Relaxed crystal structures

La3MnSb5 (P63/mcm), relaxed in r2SCAN+rVV10:
{"group": "P6_3/mcm", "cell": {"a": 9.556, "c": 6.304}, "sites": [["Mn", "2b", 0, 0, 0], ["La", "6g", 0.6211, 0, 0.25], ["Sb", "6g", 0.2489, 0, 0.25], ["Sb", "4d", "1/3", "2/3", 0]]}

Ba3MnS5 (P63/m), relaxed in r2SCAN+rVV10:
{"group": "P6_3/m", "cell": {"a": 9.374, "c": 5.932}, "sites": [["Mn", "2b", 0, 0, 0], ["Ba", "6h", 0.6395, 0.0149, 0.25], ["S", "6h", 0.2307, -0.0066, 0.25], ["S", "4f", "1/3", "2/3", 0.0723]]}

Cs4MnS4 (Immm), relaxed in r2SCAN+rVV10:
{"group": "Immm", "cell": {"a": 12.046, "b": 16.839, "c": 6.491}, "sites": [["Mn", "4i", 0, 0, 0.2611], ["S", "4e", 0.1499, 0, 0], ["S", "4h", 0, 0.1113, 0.5], ["Cs", "4g", 0, 0.1809, 0], ["Cs", "4f", 0.2904, 0, 0.5], ["Cs", "8n", 0.3093, 0.1731, 0], ["S", "8l", 0, 0.37, 0.161]]}

Ra3MnS5 (P63/m), relaxed in r2SCAN+rVV10:
{"group": "P6_3/m", "cell": {"a": 9.642, "c": 6.026}, "sites": [["Mn", "2b", 0, 0, 0], ["Ra", "6h", 0.6415, 0.0167, 0.25], ["S", "6h", 0.2238, -0.008, 0.25], ["S", "4f", "1/3", "2/3", 0.0747]]}

BaMnS3 (P63/mmc), relaxed in r2SCAN+rVV10:
{"group": "P6_3/mmc", "cell": {"a": 6.652, "c": 5.707}, "sites": [["Mn", "2a", 0, 0, 0], ["Ba", "2d", "1/3", "2/3", 0.75], ["S", "6h", 0.1609, 0.3218, 0.25]]}

K3MnS4 (P-6), relaxed in r2SCAN+rVV10:
{"group": "P-6", "cell": {"a": 9.512, "c": 5.835}, "sites": [["Mn", "2g", 0, 0, 0.2496], ["K", "3j", 0.6252, -0.0146, 0], ["K", "3k", 0.3341, -0.0624, 0.5], ["S", "3j", 0.1982, 0.0047, 0], ["S", "3k", 0.8189, 0.0295, 0.5], ["S", "2h", "1/3", "2/3", 0.1813]]}

Cs3MnS4 (P-6), relaxed in r2SCAN+rVV10:
{"group": "P-6", "cell": {"a": 10.402, "c": 5.916}, "sites": [["Mn", "2g", 0, 0, 0.2498], ["Cs", "3j", 0.6281, -0.007, 0], ["Cs", "3k", 0.344, -0.0471, 0.5], ["S", "3j", 0.1776, -0.0002, 0], ["S", "3k", 0.8314, 0.019, 0.5], ["S", "2h", "1/3", "2/3", 0.1781]]}

Cs3MnS4 (C2/c), relaxed in r2SCAN+rVV10:
{"group": "C2/c", "cell": {"a": 9.393, "b": 25.184, "c": 5.842, "beta": 128.58}, "sites": [["Mn", "4e", 0, 0.0003, 0.25], ["S", "8f", 0.1875, 0.0457, 0.1855], ["Cs", "8f", 0.3077, 0.9018, 0.3001], ["Cs", "4c", 0.25, 0.25, 0], ["S", "4e", 0, 0.2067, 0.25], ["S", "4e", 0, 0.2874, 0.25]]}
